Relaxed point defects in NbB (Cmcm)

Each is one defect in a periodic cell, named by the atoms that it adds and removes. Nearby atoms may have rearranged, and its site needn't be the most stable one. Unless it was free, the lattice is the bulk crystal's, which may come from another functional.

Sc in place of one Nb atom (B30Nb29Sc), relaxed in r2SCAN:
60
Lattice="0 8.744 -3.166 8.2485 4.372 0 0 0 -9.4979" pbc="T T T"
B 1.659 8.229 -11.872
Nb 3.308 10.017 -11.871
Nb 1.664 3.114 -10.295
B 0.004 4.89 -10.286
B 3.303 4.882 -10.287
Nb 0.005 7.479 -10.291
Nb 3.31 7.473 -10.287
Nb 6.594 7.485 -10.295
B 1.666 9.242 -10.28
B 4.955 9.255 -10.286
Sc 0.003 1.302 -8.705
B 0.003 3.893 -8.705
B 3.305 3.863 -8.705
B 6.597 3.858 -8.706
Nb 4.95 5.648 -8.705
Nb 1.654 5.65 -8.705
B 1.659 8.237 -8.706
B 4.952 8.237 -8.704
Nb 3.305 10.016 -8.703
Nb 6.602 10.022 -8.704
Nb 1.665 3.114 -7.116
Nb 4.947 3.101 -7.121
B 0.004 4.89 -7.126
B 3.302 4.884 -7.122
B 6.591 4.87 -7.114
Nb 0.007 7.481 -7.121
Nb 3.306 7.476 -7.122
Nb 6.592 7.487 -7.115
B 1.659 9.254 -7.121
B 4.955 9.258 -7.122
Nb 0.004 1.272 -5.543
B 0.004 3.865 -5.538
B 3.302 3.863 -5.54
B 6.599 3.864 -5.539
Nb 1.652 5.645 -5.538
Nb 4.949 5.642 -5.537
B 1.659 8.235 -5.538
B 4.954 8.234 -5.541
Nb 3.306 10.014 -5.54
Nb 6.602 10.016 -5.539
Nb 1.656 3.104 -3.956
Nb 4.953 3.102 -3.956
B 0.004 4.883 -3.955
B 3.302 4.88 -3.956
B 6.598 4.881 -3.956
Nb 0.004 7.477 -3.955
Nb 3.309 7.47 -3.957
Nb 6.601 7.476 -3.956
B 1.667 9.241 -3.963
B 4.955 9.251 -3.957
Nb 0.003 1.271 -2.367
B 0.004 3.866 -2.375
B 3.303 3.861 -2.373
B 6.599 3.863 -2.373
Nb 1.657 5.644 -2.374
Nb 4.951 5.64 -2.375
B 4.952 8.233 -2.372
Nb 6.599 10.017 -2.374
Nb 4.949 3.1 -0.791
B 6.591 4.87 -0.797
